Relaxed structures from a DFT study of Sn substituting for Al at the Σ3 (112)[1-10] symmetric tilt grain boundary in CsCl-type NiAl

They can include metastable forms and reference structures, such as a clean host or a free molecule. Learned potentials proposed many of the starting structures, and made any amorphous part.

A bicrystal and its third vector (Al87Ni88Sn), relaxed in r2SCAN:
176
Lattice="8.0999 4.9602 0 -8.0999 4.9602 0 0 0.0001 26.0157" pbc="T T T"
Al -1.013 0.854 0
Ni -5.062 3.34 0
Ni -1.014 3.34 0
Ni 3.037 3.34 0
Al -5.063 5.814 0
Al -1.012 5.815 0
Al 3.037 5.815 0
Ni -1.012 8.3 0
Al -3.038 2.498 1.305
Al 1.011 2.499 1.305
Ni -7.088 4.946 1.261
Ni -3.038 4.945 1.259
Ni 1.012 4.946 1.261
Ni 5.063 4.945 1.262
Al -3.037 7.459 1.304
Al 1.013 7.459 1.305
Ni -1.014 1.664 2.356
Al -5.062 4.154 2.384
Al -1.013 4.154 2.384
Al 3.037 4.155 2.385
Ni -5.063 6.624 2.353
Ni -1.013 6.624 2.353
Ni 3.037 6.624 2.355
Al -1.012 9.115 2.385
Al 1.012 0.846 3.563
Ni -3.038 3.34 3.583
Ni 1.01 3.343 3.584
Ni 5.062 3.34 3.581
Al -3.038 5.803 3.557
Al 1.012 5.806 3.563
Al 5.062 5.805 3.564
Ni 1.014 8.303 3.584
Al -1.014 2.502 4.731
Al 3.035 2.503 4.724
Ni -5.061 4.989 4.733
Ni -1.015 4.989 4.733
Ni 3.035 4.988 4.738
Ni 7.088 4.988 4.738
Al -1.012 7.463 4.724
Al 3.038 7.462 4.73
Ni 1.013 1.687 5.886
Al -3.038 4.151 5.912
Al 1.009 4.157 5.914
Al 5.062 4.153 5.909
Ni -3.038 6.64 5.872
Ni 1.01 6.647 5.887
Ni 5.062 6.64 5.89
Al 1.015 9.117 5.914
Al -1.01 0.829 7.073
Ni -5.062 3.299 7.105
Ni -1.014 3.299 7.105
Ni 3.034 3.299 7.091
Al -5.06 5.788 7.066
Al -1.016 5.788 7.066
Al 3.033 5.789 7.073
Ni -1.01 8.259 7.091
Ni -3.038 4.948 8.243
Ni -7.078 4.962 8.246
Ni 1.002 4.962 8.246
Ni 5.062 4.95 8.237
Al -3.038 7.434 8.234
Al -3.038 2.478 8.26
Al 1.014 2.486 8.259
Al 1.01 7.446 8.259
Ni -1.005 1.642 9.411
Al -5.059 4.134 9.428
Al -1.017 4.134 9.428
Al 3.03 4.136 9.414
Ni -5.054 6.597 9.398
Ni -1.023 6.597 9.398
Ni 3.028 6.602 9.411
Al -1.005 9.096 9.414
Al 1.025 0.833 10.598
Ni -3.038 3.312 10.646
Ni 1.007 3.328 10.641
Ni 5.062 3.284 10.563
Al -3.038 5.772 10.599
Al 0.998 5.793 10.598
Al 5.062 5.802 10.571
Ni 1.017 8.288 10.641
Al -1.006 2.484 11.695
Al 3.012 2.456 11.676
Ni -5.059 4.988 11.738
Ni -1.017 4.989 11.739
Ni 2.988 5.008 11.702
Ni 7.137 5.007 11.701
Al -0.988 7.416 11.676
Al 3.029 7.445 11.695
Ni 1.02 1.638 13.007
Al -3.038 4.12 13.007
Al 1.008 4.125 13.007
Sn 5.062 4.127 13.008
Ni -3.04 6.537 13.007
Ni 1.001 6.598 13.008
Ni 5.06 6.666 13.008
Al 1.015 9.085 13.007
Al -1.007 2.485 14.32
Al 3.011 2.456 14.339
Ni -5.06 4.989 14.276
Ni -1.018 4.988 14.276
Ni 2.987 5.007 14.313
Ni 7.135 5.008 14.313
Al -0.989 7.416 14.339
Al 3.028 7.445 14.32
Al 1.025 0.833 15.416
Ni -3.039 3.312 15.369
Ni 1.006 3.328 15.374
Al -3.039 5.772 15.416
Al 0.998 5.793 15.417
Al 5.061 5.801 15.444
Ni 1.016 8.288 15.374
Ni 5.061 3.284 15.452
Ni -1.005 1.642 16.604
Al -5.06 4.134 16.587
Al -1.017 4.134 16.587
Al 3.029 4.136 16.601
Ni -5.055 6.596 16.617
Ni -1.023 6.597 16.617
Ni 3.027 6.602 16.604
Al -1.006 9.096 16.601
Al -3.039 2.478 17.755
Al 1.013 2.485 17.756
Ni -3.038 4.948 17.772
Ni -7.078 4.962 17.768
Ni 1.002 4.962 17.769
Ni 5.062 4.95 17.778
Al -3.039 7.434 17.781
Al 1.009 7.446 17.756
Al -1.01 0.828 18.942
Ni -5.062 3.299 18.91
Ni -1.015 3.299 18.91
Ni 3.034 3.299 18.924
Al -5.061 5.788 18.949
Al -1.016 5.787 18.949
Al 3.033 5.789 18.942
Ni -1.01 8.259 18.923
Ni 1.013 1.687 20.129
Al -3.038 4.151 20.103
Al 1.008 4.157 20.101
Al 5.061 4.153 20.106
Ni -3.039 6.64 20.143
Ni 1.01 6.647 20.128
Ni 5.061 6.639 20.125
Al 1.015 9.117 20.101
Al -1.014 2.502 21.284
Al 3.035 2.503 21.291
Ni -5.061 4.989 21.282
Ni -1.016 4.989 21.282
Ni 3.035 4.988 21.277
Ni 7.088 4.988 21.277
Al -1.012 7.463 21.29
Al 3.037 7.462 21.284
Ni -3.038 3.34 22.432
Ni 1.01 3.343 22.431
Ni 5.062 3.34 22.434
Ni 1.014 8.303 22.431
Al 1.012 0.846 22.452
Al -3.038 5.803 22.458
Al 1.012 5.806 22.452
Al 5.062 5.804 22.451
Al -5.063 4.154 23.631
Al -1.014 4.154 23.631
Al 3.036 4.155 23.63
Al -1.012 9.115 23.63
Ni -1.014 1.664 23.659
Ni -5.063 6.624 23.662
Ni -1.012 6.624 23.662
Ni 3.038 6.624 23.659
Al -3.038 2.498 24.71
Al 1.011 2.499 24.709
Al -3.037 7.459 24.711
Al 1.013 7.459 24.709
Ni -7.088 4.945 24.754
Ni -3.038 4.945 24.756
Ni 1.012 4.946 24.754
Ni 5.063 4.945 24.753

A bicrystal and its third vector (Al43Ni44Sn), relaxed in r2SCAN:
88
Lattice="4.05 4.9602 -0.0002 -4.05 4.9602 -0.0002 0 -0.0012 26.0558" pbc="T T T"
Ni -1.013 3.321 0.001
Al -1.012 5.796 0.001
Al 3.037 5.796 0.001
Ni -1.012 8.281 0.001
Al 1.012 2.483 1.307
Ni -3.038 4.931 1.263
Ni 1.012 4.929 1.263
Al 1.012 7.444 1.307
Ni -1.013 1.649 2.355
Al -1.013 4.14 2.386
Al 3.037 4.14 2.386
Ni -1.012 6.609 2.354
Ni 1.012 3.329 3.584
Al -3.038 5.792 3.561
Al 1.012 5.793 3.563
Ni 1.012 8.289 3.582
Al -1.014 2.493 4.727
Ni -1.012 4.979 4.734
Ni 3.037 4.979 4.734
Al -1.011 7.453 4.727
Ni 1.012 1.678 5.88
Al -3.038 4.148 5.909
Al 1.012 4.149 5.911
Ni 1.012 6.634 5.888
Ni -1.016 3.297 7.093
Al -1.013 5.786 7.067
Al 3.038 5.786 7.068
Ni -1.009 8.258 7.093
Al 1.012 2.479 8.241
Ni -3.038 4.956 8.233
Ni 1.012 4.961 8.239
Al 1.012 7.445 8.255
Ni -1.01 1.641 9.406
Al -1.019 4.136 9.416
Al 3.044 4.136 9.416
Ni -1.015 6.601 9.406
Ni 1.012 3.305 10.575
Al -3.038 5.79 10.59
Al 1.012 5.803 10.571
Ni 1.012 8.283 10.65
Al -1.03 2.462 11.689
Ni -1.055 5.001 11.712
Ni 3.079 5.001 11.712
Al -0.995 7.422 11.689
Ni 1.012 1.581 13.03
Al -3.038 4.124 13.03
Sn 1.012 4.128 13.03
Ni 1.012 6.664 13.029
Ni -1.055 4.997 14.348
Ni 3.079 4.997 14.348
Al -1.03 2.458 14.369
Al -0.995 7.418 14.369
Ni 1.012 8.279 15.408
Ni 1.012 3.301 15.483
Al -3.038 5.787 15.468
Al 1.012 5.799 15.488
Al -1.02 4.132 16.643
Al 3.044 4.132 16.643
Ni -1.01 1.637 16.652
Ni -1.015 6.597 16.652
Al 1.012 2.475 17.818
Ni -3.038 4.951 17.825
Ni 1.012 4.956 17.818
Al 1.012 7.441 17.803
Ni -1.016 3.292 18.965
Al -1.013 5.781 18.991
Al 3.038 5.781 18.991
Ni -1.009 8.253 18.965
Al -3.038 4.143 20.15
Al 1.012 4.144 20.147
Ni 1.012 1.673 20.179
Ni 1.012 6.629 20.171
Al -1.014 2.488 21.331
Ni -1.012 4.974 21.324
Ni 3.037 4.974 21.324
Al -1.012 7.448 21.331
Ni 1.012 3.323 22.475
Al -3.038 5.787 22.497
Al 1.012 5.787 22.496
Ni 1.012 8.283 22.476
Ni -1.013 1.644 23.703
Al -1.013 4.135 23.673
Al 3.037 4.135 23.673
Ni -1.012 6.604 23.702
Al 1.012 2.477 24.751
Ni -3.038 4.924 24.797
Ni 1.012 4.923 24.796
Al 1.012 7.438 24.752

A bicrystal and its third vector (Al21Ni22Sn), relaxed in r2SCAN:
44
Lattice="4.05 0 0 0 4.9602 0.0001 -0.0002 0.0008 26.1746" pbc="T T T"
Al 3.037 0.837 -0.001
Ni 3.037 3.32 0
Al 1.012 2.486 1.305
Ni 1.012 4.933 1.261
Ni 3.037 1.652 2.353
Al 3.037 4.142 2.383
Al 1.012 0.836 3.56
Ni 1.012 3.331 3.582
Ni 3.037 0.024 4.73
Al 3.037 2.498 4.724
Ni 1.012 1.681 5.882
Al 1.012 4.154 5.907
Al 3.037 0.834 7.066
Ni 3.037 3.305 7.088
Ni 1.012 0.008 8.228
Al 1.012 2.491 8.244
Ni 3.037 1.648 9.413
Al 3.037 4.138 9.407
Al 1.012 0.849 10.568
Ni 1.012 3.319 10.602
Ni 3.037 0.043 11.689
Al 3.037 2.444 11.704
Ni 1.012 1.656 13.087
Sn 1.012 4.137 13.087
Ni 3.037 0.04 14.486
Al 3.037 2.442 14.47
Al 1.012 0.847 15.606
Ni 1.012 3.317 15.572
Ni 3.037 1.645 16.761
Al 3.037 4.136 16.767
Ni 1.012 0.004 17.947
Al 1.012 2.488 17.931
Al 3.037 0.831 19.109
Ni 3.037 3.302 19.086
Ni 1.012 1.677 20.293
Al 1.012 4.15 20.268
Ni 3.037 0.022 21.445
Al 3.037 2.495 21.449
Al 1.012 0.831 22.616
Ni 1.012 3.326 22.593
Ni 3.037 1.649 23.819
Al 3.037 4.139 23.791
Al 1.012 2.482 24.869
Ni 1.012 4.928 24.916
